Relaxed crystal structures

CoBiSb2 (Immm), relaxed in r2SCAN+rVV10:
{"group": "Immm", "cell": {"a": 9.287, "b": 9.064, "c": 9.12}, "sites": [["Co", "8k", 0.25, 0.25, 0.25], ["Bi", "8l", 0, 0.3294, 0.1623], ["Sb", "8m", 0.1574, 0, 0.3339], ["Sb", "8n", 0.3338, 0.1591, 0]]}

BiSbAs2 (R3m), relaxed in r2SCAN+rVV10:
{"group": "R3m", "cell": {"a": 4.114, "c": 22.02}, "sites": [["Sb", "3a", 0, 0, 0], ["As", "3a", 0, 0, 0.2364], ["Bi", "3a", 0, 0, 0.5028], ["As", "3a", 0, 0, 0.7289]]}

BiSbAs2 (Pm), relaxed in r2SCAN+rVV10:
{"group": "Pm", "cell": {"a": 4.389, "b": 4.115, "c": 6.025, "beta": 94.98}, "sites": [["Sb", "1a", 0, 0, 0], ["Bi", "1b", 0.5084, 0.5, 0.4935], ["As", "1a", 0.0725, 0, 0.45], ["As", "1b", 0.59, 0.5, 0.9637]]}

BiSbAs2 (P3m1), relaxed in r2SCAN+rVV10:
{"group": "P3m1", "cell": {"a": 3.969, "c": 8.505}, "sites": [["Sb", "1a", 0, 0, 0], ["As", "1b", "1/3", "2/3", 0.1699], ["Bi", "1a", 0, 0, 0.5052], ["As", "1c", "2/3", "1/3", 0.6862]]}

BiSbAs2 (Pmc21), relaxed in r2SCAN+rVV10:
{"group": "Pmc2_1", "cell": {"a": 4.064, "b": 4.695, "c": 11.676}, "sites": [["Sb", "2a", 0, 0.8813, 0.128], ["Bi", "2b", 0.5, 0.3794, 0.3676], ["As", "2b", 0.5, 0.2583, 0.1336], ["As", "2a", 0, 0.778, 0.3509]]}

Al2BiSb (I-42d), relaxed in r2SCAN+rVV10:
{"group": "I-42d", "cell": {"a": 6.248, "c": 12.484}, "sites": [["Sb", "4a", 0, 0, 0], ["Bi", "4b", 0, 0, 0.5], ["Al", "8d", 0.2409, 0.25, 0.125]]}

Cd2BiSb (P212121), relaxed in r2SCAN+rVV10:
{"group": "P2_12_12_1", "cell": {"a": 6.59, "b": 8.411, "c": 8.669}, "sites": [["Cd", "4a", 0.4368, 0.1241, 0.8653], ["Cd", "4a", 0.5272, 0.8844, 0.1287], ["Sb", "4a", 0.1316, 0.0778, 0.105], ["Bi", "4a", 0.848, 0.9268, 0.8922]]}

NaLi2Bi (Fm-3m), relaxed in r2SCAN+rVV10:
{"group": "Fm-3m", "cell": {"a": 6.927}, "sites": [["Li", "8c", 0.25, 0.25, 0.25], ["Na", "4a", 0, 0, 0], ["Bi", "4b", 0.5, 0.5, 0.5]]}

LiBa2Bi (Fm-3m), relaxed in r2SCANh:
{"group": "Fm-3m", "cell": {"a": 8.568}, "sites": [["Ba", "8c", 0.25, 0.25, 0.25], ["Li", "4a", 0, 0, 0], ["Bi", "4b", 0.5, 0.5, 0.5]]}
